Relaxed surfaces of Fe14CoGe (Cmmm)

Miller indices refer to the conventional cell with roughly a = 5.8 Å, b = 8.0 Å, c = 8.0 Å. A slab's termination, or an adsorbate's site, needn't be the most stable one. Unless it was free, the lattice is the bulk crystal's, which may come from another functional.

A (111) slab (3 Co, 42 Fe and 3 Ge atoms, net moment 118.7 μB), relaxed in r2SCAN with the first 16 atoms held:
48
Lattice="4.9664 0 0 1.5879 9.3411 0 0 0 24.3578" pbc="T T F"
Fe 3.347 1.162 11.147
Fe 4.099 5.849 11.135
Fe 0.868 1.122 11.177
Fe 2.483 3.485 11.156
Ge 4.966 3.485 11.156
Fe 1.619 5.808 11.165
Fe 3.277 8.156 11.156
Fe 5.76 8.156 11.156
Co 1.689 2.3 13.188
Fe 4.172 2.3 13.188
Fe 0.868 4.631 13.223
Fe 3.347 4.637 13.173
Fe 2.483 6.971 13.188
Fe 4.966 6.971 13.188
Fe 1.619 9.304 13.204
Fe 4.099 9.31 13.154
Ge 1.543 5.883 6.821
Fe 0.804 1.183 7.139
Fe 3.279 1.191 7.108
Fe 4.986 3.541 7.095
Fe 3.154 8.162 7.11
Fe 2.52 3.549 7.185
Fe 4.031 5.833 7.176
Fe 5.606 8.198 7.154
Fe 1.638 2.34 9.14
Fe 4.123 2.338 9.086
Fe 0.848 4.693 9.092
Fe 2.417 6.965 9.124
Fe 4.906 7.001 9.123
Fe 4.052 9.338 9.12
Fe 6.54 9.328 9.122
Co 3.32 4.66 9.161
Fe 0.9 1.129 15.217
Ge 3.38 1.098 15.242
Fe 4.994 3.434 15.235
Fe 2.515 3.471 15.207
Fe 1.689 5.797 15.234
Fe 4.167 5.789 15.215
Fe 3.352 8.144 15.212
Fe 5.829 8.093 15.233
Co 1.628 9.288 17.12
Fe 1.762 2.277 17.19
Fe 0.872 4.581 17.214
Fe 3.365 4.63 17.235
Fe 4.979 6.917 17.242
Fe 2.513 7.017 17.216
Fe 4.259 2.282 17.32
Fe 4.095 9.232 17.311

A (001) slab (2 Co, 28 Fe and 2 Ge atoms, net moment 78.3 μB), relaxed in r2SCAN with the first 16 atoms held:
32
Lattice="4.9664 0 0 -1.5879 4.7057 0 0 0 28.2674" pbc="T T F"
Fe 0 0 11.105
Fe 2.483 0 11.105
Fe -0.794 2.353 11.105
Fe 1.689 2.353 11.105
Fe 0.868 1.208 13.108
Fe 3.347 1.162 13.128
Fe 0.031 3.543 13.128
Fe 2.511 3.497 13.108
Ge 0 0 15.139
Fe 2.483 0 15.139
Fe -0.794 2.353 15.139
Co 1.689 2.353 15.139
Fe 0.868 1.208 17.17
Fe 3.347 1.162 17.15
Fe 0.031 3.543 17.15
Fe 2.511 3.497 17.17
Ge 0 0 6.916
Fe 2.483 0 7.124
Fe -0.794 2.353 7.124
Co 1.689 2.353 7.186
Fe 0.859 1.197 9.088
Fe 3.354 1.158 9.087
Fe 0.025 3.548 9.087
Fe 2.519 3.509 9.088
Fe 0 0 19.187
Fe 2.483 0 19.174
Fe -0.794 2.353 19.174
Fe 1.689 2.353 19.194
Fe 0.85 1.184 21.169
Fe 3.333 1.173 21.166
Fe 0.046 3.533 21.166
Fe 2.529 3.522 21.169

A (110) slab (3 Co, 42 Fe and 3 Ge atoms, net moment 119.4 μB), relaxed in r2SCAN with the first 16 atoms held:
48
Lattice="4.9664 0 0 0 8.0692 0 0 0 27.0946" pbc="T T F"
Fe 0.895 0 11.776
Fe 3.378 0 11.776
Fe 0.895 4.035 11.776
Ge 3.378 4.035 11.776
Fe 1.759 2.024 12.938
Fe 1.759 6.046 12.938
Fe 4.246 2.004 12.984
Fe 4.246 6.066 12.984
Fe 0.101 0 14.129
Fe 2.585 0 14.129
Co 0.101 4.035 14.129
Fe 2.585 4.035 14.129
Fe 0.923 2.004 15.273
Fe 3.41 2.024 15.319
Fe 3.41 6.046 15.319
Fe 0.923 6.066 15.273
Ge 4.74 4.035 6.977
Fe 2.328 0 7.148
Fe 4.817 0 7.151
Fe 2.258 4.035 7.207
Fe 0.902 2.036 8.211
Fe 3.382 2.028 8.186
Fe 0.902 6.033 8.211
Fe 3.382 6.041 8.186
Fe 1.677 0 9.422
Fe 4.163 0 9.421
Fe 4.21 4.035 9.416
Co 1.72 4.035 9.47
Fe 0.041 2.026 10.609
Fe 2.517 2 10.571
Fe 0.041 6.044 10.609
Fe 2.517 6.069 10.571
Fe 1.791 0 16.477
Fe 4.273 0 16.479
Ge 1.781 4.035 16.504
Fe 4.271 4.035 16.48
Fe 0.172 2.023 17.644
Fe 0.172 6.046 17.644
Fe 2.661 1.998 17.679
Fe 2.661 6.071 17.679
Co 3.46 4.035 18.824
Fe 0.943 0 18.865
Fe 3.437 0 18.908
Fe 0.964 4.035 18.925
Fe 1.957 1.975 19.948
Fe 4.443 2.072 19.907
Fe 4.443 5.997 19.907
Fe 1.957 6.095 19.948

A (010) slab (3 Co, 42 Fe and 3 Ge atoms, net moment 119.1 μB), relaxed in r2SCAN with the first 16 atoms held:
48
Lattice="5.7929 0 0 0 8.0692 0 0 0 24.2497" pbc="T T F"
Fe 1.448 0 11.128
Fe 4.345 0 11.128
Fe 2.896 2.024 11.104
Fe 1.448 4.035 11.128
Fe 4.345 4.035 11.128
Fe 2.896 6.046 11.104
Fe 0 2.024 11.152
Fe 0 6.046 11.152
Fe 0 0 13.145
Fe 2.896 0 13.145
Fe 1.488 2.004 13.145
Fe 4.305 2.004 13.145
Ge 0 4.035 13.145
Co 2.896 4.035 13.145
Fe 1.488 6.066 13.145
Fe 4.305 6.066 13.145
Fe 1.489 0 7.128
Fe 4.304 0 7.128
Fe 0 1.982 7.082
Fe 1.362 4.035 7.088
Fe 4.431 4.035 7.088
Fe 0 6.087 7.082
Fe 2.896 2.044 7.156
Fe 2.896 6.025 7.156
Fe 0 0 9.105
Fe 2.896 0 9.121
Fe 1.413 2.01 9.105
Fe 4.38 2.01 9.105
Co 0 4.035 9.111
Ge 2.896 4.035 9.088
Fe 1.413 6.059 9.105
Fe 4.38 6.059 9.105
Fe 0 2.017 15.132
Fe 0 6.052 15.132
Fe 1.443 0 15.167
Fe 4.35 0 15.167
Fe 2.896 2.015 15.182
Fe 1.473 4.035 15.193
Fe 4.32 4.035 15.193
Fe 2.896 6.054 15.182
Fe 1.416 2.011 17.128
Fe 4.376 2.011 17.128
Co 0 4.035 17.086
Fe 1.416 6.058 17.128
Fe 4.376 6.058 17.128
Fe 0 0 17.172
Fe 2.896 0 17.156
Ge 2.896 4.035 17.423

A (112) slab (4 Co, 56 Fe and 4 Ge atoms, net moment 159.2 μB), relaxed in r2SCAN with the first 20 atoms held:
64
Lattice="4.9664 0 0 -1.7906 12.397 0 0 0 26.4161" pbc="T T F"
Fe 4.099 2.222 11.647
Fe 1.619 2.2 11.692
Fe 0.72 8.438 11.668
Fe 3.207 8.39 11.683
Fe 0.794 4.412 12.444
Co 3.277 4.412 12.444
Fe -0.101 10.611 12.444
Fe 2.382 10.611 12.444
Fe 0.868 0.387 13.22
Fe 3.347 0.435 13.205
Fe -0.031 6.625 13.196
Fe 2.456 6.603 13.241
Ge 0 2.626 13.975
Fe 2.483 2.626 13.975
Fe -0.895 8.825 13.975
Fe 1.588 8.825 13.975
Fe 1.619 4.818 14.746
Fe 4.099 4.866 14.731
Fe 0.72 11.046 14.71
Fe 3.207 11.024 14.755
Fe 2.591 1.309 7.181
Fe 0.12 1.376 7.182
Ge 3.391 9.803 7.82
Fe 1.607 3.506 7.883
Fe 4.096 3.531 7.901
Fe 0.915 9.692 7.961
Fe 0.71 5.791 8.539
Fe -0.174 11.91 8.582
Fe 2.294 11.953 8.562
Fe 3.21 5.733 8.653
Fe 2.375 8.015 9.295
Fe 0.824 1.749 9.408
Fe 3.304 1.75 9.391
Co -0.102 7.977 9.368
Fe -0.026 4.016 10.139
Fe 2.452 3.968 10.16
Fe -0.897 10.174 10.191
Fe 1.586 10.199 10.159
Ge 1.586 6.231 10.903
Fe 4.065 6.199 10.892
Fe -1.782 12.381 10.912
Fe 0.703 12.392 10.92
Fe 4.124 0.801 15.538
Co 1.648 0.856 15.486
Fe 0.783 7.039 15.484
Fe 3.269 7.052 15.498
Fe 0.834 3.035 16.308
Fe 3.316 3.059 16.259
Fe -0.042 9.244 16.256
Fe 2.437 9.236 16.263
Fe -0.043 5.277 17.014
Fe 2.444 5.272 17.008
Fe -0.781 11.466 17.046
Ge 1.726 11.461 17.333
Fe 2.437 1.312 17.727
Fe -0.01 1.272 17.799
Fe -0.849 7.5 17.831
Fe 1.633 7.453 17.805
Co 3.185 9.618 18.401
Fe 1.612 3.536 18.548
Fe 4.09 3.524 18.538
Fe 0.635 9.539 18.522
Fe 0.625 5.72 19.24
Fe 3.118 5.73 19.238

A (131) slab (5 Co, 70 Fe and 5 Ge atoms, net moment 201.6 μB), relaxed in r2SCAN with the first 32 atoms held:
80
Lattice="9.4751 0 0 -4.3739 8.5234 0 0 0 24.6903" pbc="T T F"
Fe 0.416 0.735 10.595
Co 5.154 0.735 10.595
Fe 6.453 2.838 10.615
Fe 1.707 2.863 10.576
Fe -1.771 4.997 10.595
Fe 2.967 4.997 10.595
Fe 4.226 7.131 10.614
Fe -0.519 7.156 10.575
Fe 5.132 4.62 11.74
Fe 2.572 0.376 11.786
Fe 7.314 0.408 11.751
Fe -0.885 2.498 11.763
Fe 3.852 2.498 11.763
Fe 0.39 4.589 11.775
Fe -3.072 6.76 11.763
Ge 1.665 6.76 11.763
Fe 0 0 12.93
Fe 4.738 0 12.93
Fe 5.997 2.134 12.949
Fe 1.252 2.159 12.91
Fe -2.187 4.262 12.93
Co 2.551 4.262 12.93
Fe -0.896 6.389 12.911
Fe 3.85 6.364 12.95
Ge 3.436 1.763 14.098
Fe 8.174 1.763 14.098
Fe -0.031 3.903 14.121
Fe 4.711 3.934 14.086
Fe 1.249 6.025 14.098
Fe 5.987 6.025 14.098
Fe -2.213 8.116 14.11
Fe 2.529 8.147 14.075
Ge 2.396 8.066 7.02
Fe 8.023 1.662 7.134
Fe -0.145 3.79 7.122
Fe 4.588 3.905 7.07
Fe 3.331 1.749 7.202
Fe 1.187 5.9 7.222
Fe 5.963 5.936 7.17
Fe -2.34 8.127 7.153
Fe 0.834 1.498 8.2
Fe 5.616 1.47 8.205
Fe 6.82 3.614 8.216
Fe 2.089 3.661 8.213
Fe -1.319 5.738 8.228
Fe -0.046 7.873 8.172
Fe 4.67 7.859 8.19
Co 3.404 5.733 8.256
Fe 2.984 1.046 9.43
Fe 7.736 1.076 9.413
Fe -0.48 3.218 9.416
Ge 4.271 3.201 9.447
Fe 5.544 5.385 9.43
Fe -2.671 7.485 9.416
Fe 2.065 7.494 9.432
Fe 0.794 5.359 9.465
Fe 0.88 1.405 15.247
Fe 2.138 3.574 15.234
Co -0.051 7.835 15.222
Fe 5.636 1.386 15.262
Fe 6.887 3.54 15.261
Fe -1.294 5.698 15.274
Fe 3.414 5.678 15.275
Fe 4.686 7.806 15.266
Fe 4.324 3.125 16.415
Fe 2.067 7.402 16.441
Fe 2.994 1.007 16.519
Fe 7.741 1.003 16.49
Fe -0.455 3.094 16.48
Fe 5.572 5.282 16.468
Fe -2.679 7.436 16.485
Ge 0.834 5.196 16.734
Co 1.804 2.886 17.41
Fe -0.426 7.256 17.443
Fe 5.284 0.812 17.541
Fe 6.536 2.966 17.524
Fe 3.232 4.979 17.519
Fe -1.692 5.083 17.53
Fe 4.329 7.236 17.539
Fe 0.531 0.849 17.555

A (021) slab (3 Co, 42 Fe and 3 Ge atoms, net moment 121.5 μB), relaxed in r2SCAN with the first 16 atoms held:
48
Lattice="5.7929 0 0 -2.8964 9.0215 0 0 0 24.0819" pbc="T T F"
Ge 0 3.609 10.678
Co 2.896 3.609 10.678
Fe -1.448 8.12 10.678
Fe 1.448 8.12 10.678
Fe 0 0.919 11.562
Fe 2.896 0.897 11.605
Fe -1.488 5.425 11.587
Fe 1.488 5.425 11.587
Fe 1.448 2.707 12.483
Fe 4.345 2.707 12.483
Fe 0 7.217 12.483
Fe 2.896 7.217 12.483
Fe 0 4.516 13.36
Fe 2.896 4.495 13.403
Fe -1.488 9.01 13.379
Fe 1.488 9.01 13.379
Ge 2.896 5.401 7.06
Fe 1.456 0.824 7.174
Fe 4.336 0.824 7.174
Co 0 5.342 7.189
Fe 2.896 2.727 7.892
Fe -1.413 7.216 7.933
Fe 1.413 7.216 7.933
Fe 0 2.647 7.998
Fe 1.455 4.495 8.85
Fe 4.338 4.495 8.85
Fe 0 8.991 8.872
Fe 2.896 9.005 8.872
Fe 2.896 6.329 9.734
Fe 1.49 1.796 9.768
Fe 4.303 1.796 9.768
Fe 0 6.298 9.797
Co 0 1.796 14.29
Ge 2.896 1.772 14.297
Fe -1.446 6.303 14.292
Fe 1.446 6.303 14.292
Fe 1.421 3.611 15.198
Fe 4.372 3.611 15.198
Fe 2.896 8.098 15.209
Fe 0 8.152 15.189
Fe 1.392 0.899 16.148
Fe 4.4 0.899 16.148
Fe 0 5.418 16.13
Fe 2.896 5.399 16.141
Fe 0 2.781 16.948
Fe 2.896 2.754 16.901
Fe -1.441 7.276 16.901
Fe 1.441 7.276 16.901

A (221) slab (5 Co, 70 Fe and 5 Ge atoms, net moment 199.7 μB), relaxed in r2SCAN with the first 28 atoms held:
80
Lattice="4.9664 0 0 1.5879 16.8105 0 0 0 25.4608" pbc="T T F"
Fe 0 0 11.038
Fe 2.483 0 11.038
Fe 0.794 8.405 11.038
Fe 3.277 8.405 11.038
Fe 1.619 6.129 11.615
Fe 4.099 6.161 11.576
Fe 2.456 14.549 11.637
Fe 4.935 14.542 11.588
Fe 2.483 3.873 12.167
Ge 4.966 3.873 12.167
Co 3.277 12.279 12.167
Fe 5.76 12.279 12.167
Fe 3.347 1.617 12.72
Fe 1.619 10.015 12.747
Fe 4.099 10.008 12.698
Fe 0.868 1.585 12.759
Fe 2.483 7.747 13.297
Fe 4.966 7.747 13.297
Fe 3.277 16.152 13.297
Fe 5.76 16.152 13.297
Fe 3.347 5.479 13.846
Fe 4.099 13.908 13.835
Fe 0.868 5.485 13.896
Fe 1.619 13.876 13.873
Co 1.689 3.215 14.426
Fe 4.172 3.215 14.426
Fe 2.483 11.62 14.426
Ge 4.966 11.62 14.426
Fe 3.955 15.797 7.193
Fe 6.449 15.954 7.168
Ge 1.408 5.266 7.556
Fe 2.417 13.663 7.598
Fe 3.905 5.188 7.798
Co 4.908 13.64 7.786
Fe 5.659 11.316 8.145
Fe 4.924 2.962 8.168
Fe 2.441 2.973 8.278
Fe 3.187 11.354 8.284
Fe 3.333 0.695 8.736
Fe 0.858 0.708 8.768
Fe 1.568 9.046 8.765
Fe 4.052 9.073 8.794
Fe 2.509 6.789 9.321
Fe 4.995 6.805 9.3
Fe 5.684 15.248 9.339
Fe 3.195 15.204 9.365
Fe 0.811 4.534 9.898
Fe 4.059 12.933 9.913
Ge 1.579 12.95 9.89
Co 3.295 4.523 9.959
Fe 4.114 2.256 10.433
Fe 4.933 10.681 10.444
Fe 1.639 2.275 10.482
Fe 2.447 10.654 10.486
Fe 2.56 0.98 14.972
Fe 5.037 0.963 14.987
Fe 5.826 9.331 15.022
Fe 3.343 9.364 14.979
Fe 4.188 7.082 15.536
Fe 1.714 7.083 15.551
Fe 2.512 15.5 15.556
Fe 4.992 15.504 15.554
Fe 3.365 13.212 16.094
Fe 5.851 13.225 16.127
Fe 2.45 4.8 16.164
Fe 4.936 4.799 16.152
Fe 0.967 2.568 16.625
Co 1.644 10.947 16.662
Fe 4.112 10.919 16.742
Ge 3.452 2.598 16.899
Fe 1.84 0.313 17.212
Fe 4.361 0.281 17.191
Fe 2.554 8.744 17.215
Fe 5.029 8.658 17.264
Fe 1.038 6.395 17.714
Fe 3.523 6.499 17.723
Fe 1.708 14.789 17.779
Fe 4.19 14.826 17.763
Fe 2.634 12.498 18.24
Fe 5.113 12.582 18.29

A (113) slab (5 Co, 70 Fe and 5 Ge atoms, net moment 199 μB), relaxed in r2SCAN with the first 32 atoms held:
80
Lattice="4.9664 0 0 -0.2027 16.2605 0 0 0 26.9999" pbc="T T F"
Fe 0.794 4.045 11.744
Co 3.277 4.045 11.744
Fe 0.72 8.145 11.74
Fe 3.207 8.095 11.746
Fe 0.693 12.175 11.744
Fe 3.176 12.175 11.744
Fe 0.665 16.206 11.748
Fe 3.145 16.256 11.743
Ge 0 2.002 12.912
Fe 2.483 2.002 12.912
Fe 2.456 6.046 12.94
Fe -0.031 6.076 12.9
Fe -0.101 10.132 12.912
Fe 2.382 10.132 12.912
Fe -0.172 14.188 12.924
Fe 2.308 14.219 12.884
Fe 1.619 4.009 14.081
Fe 4.099 4.059 14.076
Fe 1.588 8.09 14.08
Fe 4.071 8.09 14.08
Fe 4.043 12.12 14.084
Fe 1.557 12.17 14.078
Co 1.487 16.22 14.08
Fe 3.97 16.22 14.08
Fe 3.347 1.991 15.235
Fe 0.794 6.047 15.247
Fe 3.277 6.047 15.247
Fe 0.72 10.133 15.219
Fe 0.693 14.177 15.247
Ge 3.176 14.177 15.247
Fe 0.868 1.961 15.275
Fe 3.207 10.103 15.26
Fe 1.553 16.239 7.202
Fe 4.039 16.237 7.204
Fe 0.852 2.009 8.285
Fe 3.329 1.994 8.276
Fe 0.64 14.223 8.284
Fe 3.125 14.233 8.283
Fe -0.015 4.06 9.421
Fe -0.142 12.159 9.393
Fe 2.343 12.175 9.39
Fe -0.179 16.235 9.443
Fe 2.301 16.238 9.449
Fe 2.498 4.007 9.465
Fe 2.512 8.259 9.467
Co -0.036 8.155 9.581
Ge 1.447 6.124 10.346
Fe 3.983 10.135 10.538
Fe 1.63 2.012 10.596
Fe 4.112 2.044 10.553
Fe 3.952 6.087 10.558
Fe 1.505 10.181 10.565
Fe 1.491 14.184 10.571
Fe 3.974 14.196 10.586
Fe -0.019 4.019 16.419
Fe 2.462 4.011 16.403
Fe -0.045 8.091 16.393
Fe 2.428 8.057 16.398
Co -0.04 12.139 16.436
Fe -0.177 16.178 16.417
Fe 2.311 16.236 16.411
Fe 2.461 12.087 16.509
Fe 1.548 6.02 17.549
Fe 4.034 6.058 17.527
Fe 1.571 14.208 17.535
Fe 1.651 2.002 17.58
Fe 4.132 2.006 17.565
Fe 4.104 10.102 17.564
Ge 1.624 10.119 17.733
Fe 4.074 14.131 17.651
Co 3.199 8.005 18.625
Fe 0.704 8.031 18.692
Fe 0.669 16.223 18.703
Fe 3.158 16.254 18.73
Fe 0.844 4.004 18.815
Fe 3.318 4.05 18.784
Fe 4.841 1.948 19.822
Fe 2.367 2.02 19.829
Fe 2.206 6.099 19.788
Ge 4.688 6.027 19.929

A (201) slab (4 Co, 56 Fe and 4 Ge atoms, net moment 161.5 μB), relaxed in r2SCAN with the first 24 atoms held:
64
Lattice="8.0685 0 0 4.0343 8.5733 0 0 0 24.3955" pbc="T T F"
Fe 4.034 5.233 10.445
Fe 2.041 0.926 10.48
Fe 6.027 0.926 10.48
Fe 8.069 5.206 10.519
Ge 4.034 2.819 11.159
Co 8.069 2.819 11.159
Fe 6.051 7.106 11.159
Fe 10.086 7.106 11.159
Fe 8.069 0.431 11.799
Fe 6.027 4.712 11.839
Fe 10.11 4.712 11.839
Fe 4.034 0.405 11.873
Fe 2.017 2.33 12.522
Fe 6.051 2.33 12.522
Fe 4.034 6.616 12.522
Fe 8.069 6.616 12.522
Fe 4.034 4.228 13.246
Fe 8.069 4.255 13.171
Fe 6.027 8.521 13.206
Fe 10.11 8.521 13.206
Co 4.034 1.84 13.885
Ge 8.069 1.84 13.885
Fe 6.051 6.127 13.885
Fe 10.086 6.127 13.885
Fe 8.069 0.109 7.164
Fe 4.034 0.159 7.151
Fe 2.268 4.455 7.167
Fe 5.801 4.455 7.167
Fe 2.02 1.958 7.79
Fe 6.048 1.958 7.79
Fe 4.034 6.275 7.807
Fe 8.069 6.348 7.753
Ge 8.069 3.814 8.148
Fe 6.048 8.08 8.382
Fe 10.089 8.08 8.382
Co 4.034 3.822 8.49
Fe 4.034 1.438 9.087
Fe 8.069 1.434 9.124
Fe 6.08 5.698 9.13
Fe 10.057 5.698 9.13
Fe 1.949 3.314 9.79
Fe 6.12 3.314 9.79
Fe 4.034 7.605 9.794
Fe 8.069 7.6 9.787
Fe 8.069 8.055 14.549
Fe 2.002 3.734 14.58
Fe 6.066 3.734 14.58
Fe 4.034 8.008 14.616
Fe 2.056 1.342 15.217
Fe 6.013 1.342 15.217
Fe 8.069 5.633 15.217
Fe 4.034 5.637 15.257
Fe 4.034 3.234 15.964
Fe 6.112 7.559 15.978
Fe 10.025 7.559 15.978
Fe 8.069 3.324 16.067
Co 8.069 0.906 16.493
Fe 6.05 5.081 16.586
Fe 10.087 5.081 16.586
Ge 4.034 0.774 16.798
Fe 4.034 7.056 17.132
Fe 2.005 2.518 17.219
Fe 6.063 2.518 17.219
Fe 8.069 6.811 17.216

A (221) slab (5 Co, 70 Fe and 5 Ge atoms, net moment 199.7 μB), relaxed in r2SCAN with the first 32 atoms held:
80
Lattice="4.9664 0 0 1.5879 16.8105 0 0 0 26.0138" pbc="T T F"
Fe 3.347 5.479 11.008
Fe 1.619 13.876 11.035
Fe 4.099 13.908 10.996
Fe 0.868 5.485 11.057
Co 1.689 3.215 11.588
Fe 4.172 3.215 11.588
Fe 2.483 11.62 11.588
Ge 4.966 11.62 11.588
Fe 2.511 0.945 12.118
Fe 3.347 9.364 12.141
Fe 4.997 0.951 12.167
Fe 5.834 9.332 12.179
Fe 1.689 7.088 12.717
Fe 4.172 7.088 12.717
Fe 2.483 15.493 12.717
Fe 4.966 15.493 12.717
Fe 2.511 4.844 13.255
Fe 4.997 4.812 13.293
Fe 3.347 13.225 13.266
Fe 5.834 13.232 13.316
Fe 0.895 2.556 13.846
Ge 3.378 2.556 13.846
Co 1.689 10.961 13.846
Fe 4.172 10.961 13.846
Fe 1.759 0.3 14.399
Fe 4.246 0.268 14.438
Fe 2.511 8.691 14.376
Fe 4.997 8.697 14.426
Fe 0.895 6.429 14.976
Fe 3.378 6.429 14.976
Fe 1.689 14.835 14.976
Fe 4.172 14.835 14.976
Ge 1.348 13.002 6.974
Fe 3.845 12.935 7.214
Fe 4.921 10.746 7.644
Fe 2.447 10.757 7.733
Fe 3.256 8.436 8.226
Fe 5.747 8.441 8.233
Fe 3.927 16.802 8.28
Fe 6.416 16.782 8.268
Fe 2.477 14.545 8.734
Fe 4.958 14.57 8.714
Fe 1.568 6.139 8.798
Fe 4.022 6.171 8.804
Ge 4.92 3.853 9.145
Fe 5.781 12.307 9.334
Fe 2.436 3.86 9.397
Co 3.297 12.29 9.393
Fe 3.415 1.619 9.848
Fe 0.934 1.625 9.852
Fe 1.61 10.034 9.913
Fe 4.093 10.014 9.866
Fe 4.951 7.748 10.455
Fe 2.465 7.755 10.452
Fe 5.752 16.147 10.46
Fe 3.264 16.156 10.462
Fe 1.754 4.156 15.52
Fe 2.52 12.581 15.526
Fe 4.247 4.17 15.558
Fe 5 12.549 15.561
Co 5.034 1.903 16.092
Ge 3.388 10.293 16.128
Fe 5.874 10.305 16.103
Fe 2.534 1.881 16.174
Fe 1.764 8.032 16.648
Fe 2.549 16.51 16.639
Fe 4.242 7.998 16.672
Fe 5.011 16.434 16.69
Fe 2.528 5.735 17.238
Fe 5.862 14.136 17.197
Fe 3.389 14.195 17.21
Fe 5.02 5.716 17.275
Fe 1.078 3.455 17.691
Fe 1.787 11.887 17.735
Fe 3.56 3.541 17.756
Fe 4.283 11.933 17.865
Co 5.02 9.602 18.231
Fe 2.539 9.569 18.413
Fe 3.477 7.293 18.839
Fe 1.003 7.423 18.814

A (101) slab (5 Co, 70 Fe and 5 Ge atoms, net moment 201 μB), relaxed in r2SCAN with the first 32 atoms held:
80
Lattice="8.0685 0 0 0 9.9333 0 0 0 24.7718" pbc="T T F"
Fe 2.017 0.845 10.639
Fe 6.051 0.845 10.639
Fe 2.041 3.333 10.643
Fe 6.027 3.333 10.643
Fe 2.017 5.811 10.639
Fe 6.051 5.811 10.639
Fe 1.993 8.289 10.636
Fe 6.075 8.289 10.636
Fe 0 0 11.816
Fe 4.034 0 11.816
Fe 4.034 2.449 11.84
Fe 0 2.495 11.776
Co 0 4.967 11.816
Ge 4.034 4.967 11.816
Fe 4.034 7.484 11.792
Fe 0 7.438 11.856
Fe 1.993 1.644 12.996
Fe 6.075 1.644 12.996
Fe 2.017 4.122 12.992
Fe 6.051 4.122 12.992
Fe 2.041 6.6 12.989
Fe 6.027 6.6 12.989
Fe 2.017 9.089 12.992
Fe 6.051 9.089 12.992
Fe 4.034 0.806 14.129
Fe 0 5.795 14.145
Fe 0 0.76 14.193
Ge 0 3.277 14.169
Co 4.034 3.277 14.169
Fe 4.034 5.749 14.209
Fe 0 8.244 14.169
Fe 4.034 8.244 14.169
Fe 0 5.998 7.037
Ge 4.034 8.609 7.002
Fe 0 0.933 7.195
Fe 4.034 1.099 7.201
Fe 0 3.5 7.196
Fe 4.034 3.579 7.171
Fe 4.034 6.128 7.231
Co 0 8.426 7.355
Fe 2.055 0.01 8.241
Fe 6.013 0.01 8.241
Fe 1.975 5.004 8.239
Fe 6.093 5.004 8.239
Fe 2.094 7.456 8.223
Fe 5.974 7.456 8.223
Fe 2.017 2.495 8.258
Fe 6.051 2.495 8.258
Fe 4.034 4.182 9.416
Fe 0 1.689 9.451
Fe 4.034 1.695 9.472
Fe 0 4.159 9.495
Co 4.034 6.631 9.529
Ge 0 6.701 9.464
Fe 4.034 9.116 9.492
Fe 0 9.197 9.463
Fe 1.999 4.907 15.339
Fe 6.069 4.907 15.339
Fe 2.018 7.386 15.334
Fe 6.051 7.386 15.334
Fe 2.034 9.872 15.327
Fe 6.034 9.872 15.327
Fe 2.075 2.422 15.354
Fe 5.993 2.422 15.354
Co 0 1.622 16.455
Fe 4.034 4.131 16.534
Fe 0 9.067 16.521
Fe 0 4.091 16.603
Fe 0 6.587 16.564
Fe 4.034 6.611 16.572
Fe 4.034 9.071 16.56
Ge 4.034 1.624 16.842
Fe 1.829 0.605 17.571
Fe 6.239 0.605 17.571
Fe 2.017 3.131 17.629
Fe 6.051 3.131 17.629
Fe 2.021 5.573 17.621
Fe 6.047 5.573 17.621
Fe 2.001 8.06 17.625
Fe 6.068 8.06 17.625

A (023) slab (5 Co, 70 Fe and 5 Ge atoms, net moment 202.4 μB), relaxed in r2SCAN with the first 28 atoms held:
80
Lattice="5.7929 0 0 -2.8964 14.5462 0 0 0 25.3369" pbc="T T F"
Fe 1.448 3.916 10.975
Fe 4.345 3.916 10.975
Fe 0 11.19 10.975
Fe 2.896 11.19 10.975
Fe 1.409 6.721 11.546
Fe 4.384 6.721 11.546
Fe 2.896 14.01 11.526
Fe 0 13.97 11.553
Ge 0 2.238 12.094
Co 2.896 2.238 12.094
Fe -1.448 9.511 12.094
Fe 1.448 9.511 12.094
Fe 2.896 5.052 12.635
Fe -1.488 12.301 12.642
Fe 1.488 12.301 12.642
Fe 0 5.012 12.662
Fe 1.448 0.56 13.213
Fe 4.345 0.56 13.213
Fe 0 7.833 13.213
Fe 2.896 7.833 13.213
Fe 1.488 3.365 13.784
Fe 4.305 3.365 13.784
Fe 2.896 10.614 13.791
Fe 0 10.654 13.764
Fe 1.448 6.155 14.332
Fe 4.345 6.155 14.332
Ge 0 13.428 14.332
Co 2.896 13.428 14.332
Fe -1.441 13.492 7.161
Fe 1.441 13.492 7.161
Ge 0 9.078 7.592
Fe 1.44 1.683 7.674
Fe 4.353 1.683 7.674
Co 2.896 9.002 7.74
Fe 0 11.711 8.132
Fe 1.291 4.383 8.179
Fe 4.502 4.383 8.179
Fe 2.896 11.788 8.176
Fe 2.896 0.004 8.73
Fe -1.395 7.311 8.688
Fe 1.395 7.311 8.688
Fe 0 0.008 8.752
Fe 0 2.758 9.328
Fe 2.896 2.83 9.273
Fe -1.489 10.085 9.299
Fe 1.489 10.085 9.299
Co 0 5.591 9.829
Ge 2.896 5.614 9.797
Fe -1.439 12.867 9.858
Fe 1.439 12.867 9.858
Fe 1.496 1.103 10.431
Fe 4.297 1.103 10.431
Fe 2.896 8.349 10.419
Fe 0 8.394 10.382
Fe 0 1.697 14.848
Fe 2.896 1.658 14.882
Fe -1.424 8.97 14.912
Fe 1.424 8.97 14.912
Fe 0 4.482 15.46
Fe 2.896 4.492 15.469
Fe -1.469 11.751 15.493
Fe 1.469 11.751 15.493
Fe 1.412 0.004 16.035
Fe 4.381 0.004 16.035
Fe 0 7.221 15.996
Fe 2.896 7.273 16.012
Co 0 10.043 16.543
Fe 1.447 2.787 16.56
Fe 4.346 2.787 16.56
Ge 2.896 10.131 16.801
Fe 2.896 12.822 17.117
Fe 0 12.921 17.059
Fe 1.454 5.586 17.178
Fe 4.339 5.586 17.178
Fe 0 1.052 17.629
Fe 2.896 1.085 17.622
Fe -1.372 8.272 17.566
Fe 1.372 8.272 17.566
Fe 0 3.817 18.148
Fe 2.896 3.817 18.154
